Relaxed crystal structures

KAgBiCl5 (C2/c), relaxed in HSEsol:
{"group": "C2/c", "cell": {"a": 8.687, "b": 12.273, "c": 10.001, "beta": 111.87}, "sites": [["K", "4e", 0, 0.3538, 0.25], ["Ag", "4e", 0, 0.6883, 0.25], ["Bi", "4a", 0, 0, 0], ["Cl", "4e", 0, 0.0875, 0.25], ["Cl", "8f", 0.1221, 0.1966, 0.6051], ["Cl", "8f", 0.1838, 0.442, 0.944]]}

K8Ag8Bi7InCl40 (P-1), relaxed in HSEsol:
{"group": "P-1", "cell": {"a": 12.312, "b": 13.61, "c": 14.16, "alpha": 83.48, "beta": 66.44, "gamma": 64.77}, "sites": [["K", "2i", 0.013, 0.9978, 0.6809], ["K", "2i", 0.2357, 0.2589, 0.5679], ["K", "2i", 0.2612, 0.248, 0.9306], ["K", "2i", 0.4839, 0.5103, 0.8146], ["Ag", "2i", 0.1279, 0.6851, 0.451], ["Ag", "2i", 0.1347, 0.5592, 0.7939], ["Ag", "2i", 0.3743, 0.9423, 0.6952], ["Ag", "2i", 0.3758, 0.8107, 0.0557], ["Bi", "1a", 0, 0, 0], ["Bi", "2i", 0.1283, 0.6229, 0.1242], ["Bi", "2i", 0.2496, 0.2471, 0.2498], ["Bi", "2i", 0.3769, 0.8689, 0.377], ["In", "1h", 0.5, 0.5, 0.5], ["Cl", "2i", 0.0129, 0.1956, 0.9486], ["Cl", "2i", 0.0566, 0.7453, 0.2924], ["Cl", "2i", 0.0656, 0.3498, 0.4325], ["Cl", "2i", 0.0782, 0.277, 0.166], ["Cl", "2i", 0.1046, 0.3888, 0.7818], ["Cl", "2i", 0.1423, 0.8617, 0.4699], ["Cl", "2i", 0.1682, 0.9756, 0.0853], ["Cl", "2i", 0.1843, 0.9025, 0.8164], ["Cl", "2i", 0.2047, 0.501, 0.9521], ["Cl", "2i", 0.2412, 0.0494, 0.2976], ["Cl", "2i", 0.2661, 0.4426, 0.1997], ["Cl", "2i", 0.2988, 0.002, 0.5413], ["Cl", "2i", 0.3249, 0.5945, 0.6666], ["Cl", "2i", 0.3427, 0.5258, 0.4216], ["Cl", "2i", 0.3585, 0.6364, 0.0318], ["Cl", "2i", 0.3921, 0.117, 0.7156], ["Cl", "2i", 0.4187, 0.2238, 0.3339], ["Cl", "2i", 0.4316, 0.1531, 0.0653], ["Cl", "2i", 0.452, 0.7448, 0.2088], ["Cl", "2i", 0.4844, 0.3142, 0.5514]]}

KAgBiCl5 (P-1), no spin, relaxed in HSEsol:
{"group": "P-1", "cell": {"a": 8.702, "b": 7.365, "c": 10.055, "alpha": 77.65, "beta": 67.36, "gamma": 56.85}, "sites": [["K", "2i", 0.1667, 0.2027, 0.8124], ["Ag", "2i", 0.1857, 0.1144, 0.2514], ["Bi", "1e", 0.5, 0.5, 0], ["Bi", "1h", 0.5, 0.5, 0.5], ["Cl", "2i", 0.133, 0.5909, 0.5927], ["Cl", "2i", 0.1771, 0.8833, 0.1019], ["Cl", "2i", 0.2578, 0.3602, 0.0365], ["Cl", "2i", 0.4174, 0.8957, 0.3889], ["Cl", "2i", 0.4507, 0.6681, 0.7416]]}

K8Ag8YBi7Cl40 (P-1), relaxed in HSEsol:
{"group": "P-1", "cell": {"a": 12.338, "b": 13.634, "c": 14.378, "alpha": 76.4, "beta": 64.82, "gamma": 63.92}, "sites": [["K", "2i", 0.0112, 0.5031, 0.1755], ["K", "2i", 0.0454, 0.8711, 0.2991], ["K", "2i", 0.4495, 0.3655, 0.4453], ["K", "2i", 0.4853, 0.2364, 0.0723], ["Ag", "2i", 0.1835, 0.6914, 0.5673], ["Ag", "2i", 0.184, 0.1824, 0.0573], ["Ag", "2i", 0.3149, 0.5609, 0.1808], ["Ag", "2i", 0.317, 0.0603, 0.6995], ["Y", "1a", 0, 0, 0], ["Bi", "1g", 0, 0.5, 0.5], ["Bi", "2i", 0.2451, 0.1232, 0.377], ["Bi", "2i", 0.2513, 0.6304, 0.8746], ["Bi", "2i", 0.4961, 0.7467, 0.2509], ["Cl", "2i", 0.0043, 0.6432, 0.9666], ["Cl", "2i", 0.0037, 0.8517, 0.5287], ["Cl", "2i", 0.0862, 0.612, 0.3226], ["Cl", "2i", 0.096, 0.1202, 0.8446], ["Cl", "2i", 0.0984, 0.0331, 0.1119], ["Cl", "2i", 0.1447, 0.5174, 0.5874], ["Cl", "2i", 0.1987, 0.2475, 0.2066], ["Cl", "2i", 0.213, 0.3154, 0.4311], ["Cl", "2i", 0.2151, 0.819, 0.9432], ["Cl", "2i", 0.2385, 0.736, 0.6987], ["Cl", "2i", 0.2642, 0.0314, 0.5551], ["Cl", "2i", 0.2837, 0.927, 0.3207], ["Cl", "2i", 0.2878, 0.4486, 0.8022], ["Cl", "2i", 0.2963, 0.4928, 0.0397], ["Cl", "2i", 0.3478, 0.7344, 0.1591], ["Cl", "2i", 0.3857, 0.2236, 0.6496], ["Cl", "2i", 0.4074, 0.6218, 0.4196], ["Cl", "2i", 0.4101, 0.1459, 0.9238], ["Cl", "2i", 0.493, 0.1034, 0.2779], ["Cl", "2i", 0.4986, 0.3919, 0.2106]]}

K8LiAg7Bi8Cl40 (C2), relaxed in HSEsol:
{"group": "C2", "cell": {"a": 24.536, "b": 12.267, "c": 17.338, "beta": 131.28}, "sites": [["K", "2a", 0, 0, 0], ["K", "2b", 0, 0.014, 0.5], ["K", "4c", 0.0273, 0.5124, 0.7587], ["K", "4c", 0.2168, 0.2226, 0.8649], ["K", "4c", 0.2185, 0.7277, 0.6179], ["Li", "2a", 0, 0.6657, 0], ["Ag", "2b", 0, 0.6828, 0.5], ["Ag", "4c", 0.0034, 0.1795, 0.2539], ["Ag", "4c", 0.2472, 0.0616, 0.6194], ["Ag", "4c", 0.2494, 0.0541, 0.127], ["Bi", "4c", 0.1241, 0.3662, 0.0625], ["Bi", "4c", 0.1237, 0.8642, 0.3118], ["Bi", "4c", 0.1254, 0.3709, 0.5632], ["Bi", "4c", 0.1268, 0.8661, 0.8156], ["Cl", "2a", 0, 0.2746, 0], ["Cl", "2b", 0, 0.2788, 0.5], ["Cl", "4c", 0.0012, 0.7757, 0.2579], ["Cl", "4c", 0.0578, 0.5518, 0.9636], ["Cl", "4c", 0.0637, 0.0547, 0.2159], ["Cl", "4c", 0.0732, 0.0631, 0.7267], ["Cl", "4c", 0.0733, 0.5707, 0.4752], ["Cl", "4c", 0.0851, 0.7899, 0.137], ["Cl", "4c", 0.0926, 0.3183, 0.3888], ["Cl", "4c", 0.1013, 0.81, 0.6419], ["Cl", "4c", 0.1024, 0.2995, 0.8929], ["Cl", "4c", 0.1431, 0.4364, 0.7296], ["Cl", "4c", 0.1441, 0.9378, 0.4766], ["Cl", "4c", 0.1575, 0.916, 0.9895], ["Cl", "4c", 0.1637, 0.4228, 0.2401], ["Cl", "4c", 0.1767, 0.1674, 0.1501], ["Cl", "4c", 0.1782, 0.6678, 0.9007], ["Cl", "4c", 0.1813, 0.1796, 0.6569], ["Cl", "4c", 0.1886, 0.6795, 0.417], ["Cl", "4c", 0.2464, 0.9559, 0.3619], ["Cl", "4c", 0.2476, 0.457, 0.1163]]}

K8Ag8Bi7RhCl40 (P-1), relaxed in HSEsol:
{"group": "P-1", "cell": {"a": 12.249, "b": 13.134, "c": 14.044, "alpha": 81.39, "beta": 65.21, "gamma": 67.57}, "sites": [["K", "2i", 0.1119, 0.5989, 0.817], ["K", "2i", 0.1411, 0.6425, 0.4307], ["K", "2i", 0.3681, 0.8477, 0.0669], ["K", "2i", 0.3933, 0.9006, 0.6767], ["Ag", "2i", 0.0268, 0.0585, 0.2981], ["Ag", "2i", 0.2273, 0.1849, 0.9567], ["Ag", "2i", 0.2748, 0.3264, 0.5497], ["Ag", "2i", 0.4791, 0.4391, 0.2292], ["Bi", "1a", 0, 0, 0], ["Bi", "2i", 0.1312, 0.6205, 0.1219], ["Bi", "2i", 0.2551, 0.2461, 0.2489], ["Bi", "2i", 0.3833, 0.8579, 0.3805], ["Rh", "1h", 0.5, 0.5, 0.5], ["Cl", "2i", 0.0119, 0.2494, 0.3447], ["Cl", "2i", 0.0333, 0.3614, 0.6782], ["Cl", "2i", 0.0342, 0.8596, 0.8608], ["Cl", "2i", 0.0618, 0.3603, 0.9331], ["Cl", "2i", 0.0828, 0.8409, 0.1271], ["Cl", "2i", 0.1766, 0.4005, 0.118], ["Cl", "2i", 0.1918, 0.8825, 0.3196], ["Cl", "2i", 0.2039, 0.3875, 0.3946], ["Cl", "2i", 0.2117, 0.9117, 0.5776], ["Cl", "2i", 0.2413, 0.9985, 0.9015], ["Cl", "2i", 0.2893, 0.5936, 0.9197], ["Cl", "2i", 0.2904, 0.5038, 0.589], ["Cl", "2i", 0.3164, 0.1043, 0.0997], ["Cl", "2i", 0.3192, 0.6052, 0.1838], ["Cl", "2i", 0.3405, 0.0763, 0.3672], ["Cl", "2i", 0.4281, 0.1411, 0.5684], ["Cl", "2i", 0.4321, 0.6308, 0.3863], ["Cl", "2i", 0.4562, 0.1799, 0.8187], ["Cl", "2i", 0.4601, 0.6338, 0.6139], ["Cl", "2i", 0.4904, 0.2559, 0.162]]}

K8Ag8Bi7ScCl40 (P-1), relaxed in HSEsol:
{"group": "P-1", "cell": {"a": 12.32, "b": 13.564, "c": 14.162, "alpha": 83.31, "beta": 66.45, "gamma": 64.86}, "sites": [["K", "2i", 0.0128, 0.9974, 0.6808], ["K", "2i", 0.2362, 0.2606, 0.5685], ["K", "2i", 0.2632, 0.2468, 0.9302], ["K", "2i", 0.4823, 0.5131, 0.8134], ["Ag", "2i", 0.1262, 0.6838, 0.4488], ["Ag", "2i", 0.1329, 0.5625, 0.7944], ["Ag", "2i", 0.374, 0.8108, 0.0576], ["Ag", "2i", 0.376, 0.9427, 0.6923], ["Bi", "1a", 0, 0, 0], ["Bi", "2i", 0.1274, 0.6222, 0.1239], ["Bi", "2i", 0.2523, 0.246, 0.2501], ["Bi", "2i", 0.3757, 0.8666, 0.3783], ["Sc", "1h", 0.5, 0.5, 0.5], ["Cl", "2i", 0.0101, 0.1981, 0.9522], ["Cl", "2i", 0.0539, 0.7465, 0.2917], ["Cl", "2i", 0.0678, 0.349, 0.4321], ["Cl", "2i", 0.0816, 0.2761, 0.1661], ["Cl", "2i", 0.1052, 0.3895, 0.7827], ["Cl", "2i", 0.1404, 0.8613, 0.4702], ["Cl", "2i", 0.1678, 0.9762, 0.0853], ["Cl", "2i", 0.1843, 0.9056, 0.8161], ["Cl", "2i", 0.2037, 0.5009, 0.9525], ["Cl", "2i", 0.2466, 0.0439, 0.295], ["Cl", "2i", 0.2672, 0.4407, 0.1995], ["Cl", "2i", 0.2979, 0.0028, 0.5401], ["Cl", "2i", 0.3262, 0.5915, 0.6656], ["Cl", "2i", 0.3442, 0.5313, 0.421], ["Cl", "2i", 0.3573, 0.6361, 0.0323], ["Cl", "2i", 0.3943, 0.1176, 0.7138], ["Cl", "2i", 0.4204, 0.2258, 0.3345], ["Cl", "2i", 0.4334, 0.1535, 0.0656], ["Cl", "2i", 0.452, 0.7434, 0.2094], ["Cl", "2i", 0.4835, 0.3191, 0.5491]]}

K8NaAg7Bi8Cl40 (C2), relaxed in HSEsol:
{"group": "C2", "cell": {"a": 24.584, "b": 12.392, "c": 17.375, "beta": 131.38}, "sites": [["K", "2a", 0, 0, 0], ["K", "2b", 0, 0.9971, 0.5], ["K", "4c", 0.0335, 0.4924, 0.7592], ["K", "4c", 0.2171, 0.7129, 0.6162], ["K", "4c", 0.2183, 0.2042, 0.8642], ["Na", "2a", 0, 0.6567, 0], ["Ag", "2b", 0, 0.6666, 0.5], ["Ag", "4c", 0.001, 0.1616, 0.254], ["Ag", "4c", 0.246, 0.0465, 0.6167], ["Ag", "4c", 0.2473, 0.0379, 0.1248], ["Bi", "4c", 0.1249, 0.3571, 0.5616], ["Bi", "4c", 0.1248, 0.8476, 0.8149], ["Bi", "4c", 0.1258, 0.8557, 0.3148], ["Bi", "4c", 0.1269, 0.3447, 0.0625], ["Cl", "2a", 0, 0.2642, 0], ["Cl", "2b", 0, 0.2669, 0.5], ["Cl", "4c", 0.0016, 0.7588, 0.251], ["Cl", "4c", 0.0641, 0.5265, 0.9616], ["Cl", "4c", 0.0656, 0.0446, 0.2198], ["Cl", "4c", 0.0718, 0.5552, 0.4733], ["Cl", "4c", 0.0742, 0.0441, 0.7265], ["Cl", "4c", 0.0875, 0.3037, 0.3853], ["Cl", "4c", 0.0965, 0.7972, 0.1444], ["Cl", "4c", 0.1003, 0.7926, 0.6421], ["Cl", "4c", 0.1063, 0.2771, 0.8944], ["Cl", "4c", 0.1423, 0.9229, 0.4789], ["Cl", "4c", 0.146, 0.4197, 0.7312], ["Cl", "4c", 0.1576, 0.8978, 0.9897], ["Cl", "4c", 0.1673, 0.4097, 0.2385], ["Cl", "4c", 0.1761, 0.1468, 0.1522], ["Cl", "4c", 0.1793, 0.6523, 0.9001], ["Cl", "4c", 0.1812, 0.1682, 0.6547], ["Cl", "4c", 0.1916, 0.6713, 0.4172], ["Cl", "4c", 0.2493, 0.4362, 0.1158], ["Cl", "4c", 0.2492, 0.4461, 0.6228]]}

K8Ag8Bi7GaCl40 (P-1), relaxed in HSEsol:
{"group": "P-1", "cell": {"a": 12.263, "b": 13.538, "c": 14.11, "alpha": 83.36, "beta": 66.38, "gamma": 64.65}, "sites": [["K", "2i", 0.012, 0.0031, 0.6807], ["K", "2i", 0.234, 0.262, 0.567], ["K", "2i", 0.2597, 0.2529, 0.9298], ["K", "2i", 0.4817, 0.5145, 0.8116], ["Ag", "2i", 0.1292, 0.6802, 0.4597], ["Ag", "2i", 0.1442, 0.5605, 0.7793], ["Ag", "2i", 0.3722, 0.9444, 0.6973], ["Ag", "2i", 0.3781, 0.8113, 0.0528], ["Bi", "1a", 0, 0, 0], ["Bi", "2i", 0.1299, 0.6209, 0.1236], ["Bi", "2i", 0.2504, 0.2437, 0.249], ["Bi", "2i", 0.3781, 0.863, 0.3792], ["Ga", "1h", 0.5, 0.5, 0.5], ["Cl", "2i", 0.0192, 0.193, 0.9403], ["Cl", "2i", 0.0633, 0.7368, 0.2949], ["Cl", "2i", 0.0642, 0.3568, 0.4292], ["Cl", "2i", 0.0764, 0.2775, 0.1667], ["Cl", "2i", 0.1035, 0.3924, 0.78], ["Cl", "2i", 0.1401, 0.8599, 0.4737], ["Cl", "2i", 0.168, 0.9769, 0.0857], ["Cl", "2i", 0.186, 0.8975, 0.8173], ["Cl", "2i", 0.2032, 0.5069, 0.9464], ["Cl", "2i", 0.2424, 0.044, 0.2993], ["Cl", "2i", 0.2757, 0.4347, 0.1901], ["Cl", "2i", 0.2989, 0.0017, 0.5414], ["Cl", "2i", 0.3324, 0.5975, 0.6527], ["Cl", "2i", 0.3525, 0.5273, 0.4249], ["Cl", "2i", 0.3589, 0.6369, 0.0308], ["Cl", "2i", 0.3921, 0.1199, 0.7143], ["Cl", "2i", 0.4196, 0.2242, 0.3333], ["Cl", "2i", 0.4313, 0.1474, 0.0647], ["Cl", "2i", 0.4507, 0.7436, 0.2085], ["Cl", "2i", 0.4754, 0.328, 0.5589]]}

K8Ag8Bi7AlCl40 (P-1), relaxed in HSEsol:
{"group": "P-1", "cell": {"a": 12.222, "b": 13.517, "c": 14.16, "alpha": 82.41, "beta": 65.69, "gamma": 63.68}, "sites": [["K", "2i", 0.0108, 0.0091, 0.6756], ["K", "2i", 0.2216, 0.2715, 0.5686], ["K", "2i", 0.2624, 0.2642, 0.9265], ["K", "2i", 0.4208, 0.6308, 0.7937], ["Ag", "2i", 0.1436, 0.6662, 0.4576], ["Ag", "2i", 0.1498, 0.5599, 0.7696], ["Ag", "2i", 0.372, 0.9519, 0.688], ["Ag", "2i", 0.374, 0.8169, 0.0657], ["Bi", "1a", 0, 0, 0], ["Bi", "2i", 0.1361, 0.6192, 0.1213], ["Bi", "2i", 0.2534, 0.24, 0.2465], ["Bi", "2i", 0.3801, 0.8559, 0.3816], ["Al", "1h", 0.5, 0.5, 0.5], ["Cl", "2i", 0.0254, 0.1893, 0.9302], ["Cl", "2i", 0.0566, 0.3621, 0.4227], ["Cl", "2i", 0.0677, 0.7287, 0.2963], ["Cl", "2i", 0.0828, 0.2775, 0.1637], ["Cl", "2i", 0.1013, 0.3956, 0.7827], ["Cl", "2i", 0.1387, 0.8545, 0.4757], ["Cl", "2i", 0.1599, 0.9829, 0.0909], ["Cl", "2i", 0.1984, 0.8891, 0.8208], ["Cl", "2i", 0.2067, 0.5231, 0.9365], ["Cl", "2i", 0.2498, 0.0329, 0.2974], ["Cl", "2i", 0.2912, 0.0094, 0.5403], ["Cl", "2i", 0.2915, 0.4209, 0.1772], ["Cl", "2i", 0.3102, 0.62, 0.6306], ["Cl", "2i", 0.3541, 0.6483, 0.0274], ["Cl", "2i", 0.3829, 0.5277, 0.3999], ["Cl", "2i", 0.3905, 0.1242, 0.7144], ["Cl", "2i", 0.4219, 0.2243, 0.3359], ["Cl", "2i", 0.4371, 0.1413, 0.0634], ["Cl", "2i", 0.4501, 0.7423, 0.2147], ["Cl", "2i", 0.4507, 0.3469, 0.5675]]}

K8Ag8Bi7GaCl40 (P-1), no spin, relaxed in HSEsol:
{"group": "P-1", "cell": {"a": 12.223, "b": 13.562, "c": 14.166, "alpha": 82.53, "beta": 65.84, "gamma": 63.57}, "sites": [["K", "2i", 0.0105, 0.0089, 0.6758], ["K", "2i", 0.2213, 0.2699, 0.5691], ["K", "2i", 0.263, 0.2632, 0.9264], ["K", "2i", 0.4195, 0.6328, 0.7942], ["Ag", "2i", 0.1433, 0.6682, 0.4575], ["Ag", "2i", 0.148, 0.5579, 0.7725], ["Ag", "2i", 0.3718, 0.951, 0.6884], ["Ag", "2i", 0.3743, 0.816, 0.0653], ["Bi", "1a", 0, 0, 0], ["Bi", "2i", 0.1368, 0.6195, 0.1212], ["Bi", "2i", 0.2529, 0.2407, 0.2465], ["Bi", "2i", 0.3807, 0.8582, 0.3808], ["Ga", "1h", 0.5, 0.5, 0.5], ["Cl", "2i", 0.0235, 0.1895, 0.9321], ["Cl", "2i", 0.0558, 0.3609, 0.4234], ["Cl", "2i", 0.0681, 0.7296, 0.2958], ["Cl", "2i", 0.0829, 0.2782, 0.1626], ["Cl", "2i", 0.1011, 0.394, 0.7832], ["Cl", "2i", 0.1405, 0.855, 0.4751], ["Cl", "2i", 0.1604, 0.9824, 0.0909], ["Cl", "2i", 0.1979, 0.8894, 0.8206], ["Cl", "2i", 0.2085, 0.5215, 0.9372], ["Cl", "2i", 0.2474, 0.0363, 0.2977], ["Cl", "2i", 0.2904, 0.0101, 0.5411], ["Cl", "2i", 0.2898, 0.4226, 0.1793], ["Cl", "2i", 0.3062, 0.6189, 0.6332], ["Cl", "2i", 0.3553, 0.6475, 0.0275], ["Cl", "2i", 0.3821, 0.5277, 0.3982], ["Cl", "2i", 0.3899, 0.1227, 0.7155], ["Cl", "2i", 0.4213, 0.2245, 0.3362], ["Cl", "2i", 0.4375, 0.1421, 0.0638], ["Cl", "2i", 0.45, 0.7437, 0.2149], ["Cl", "2i", 0.4541, 0.3404, 0.565]]}
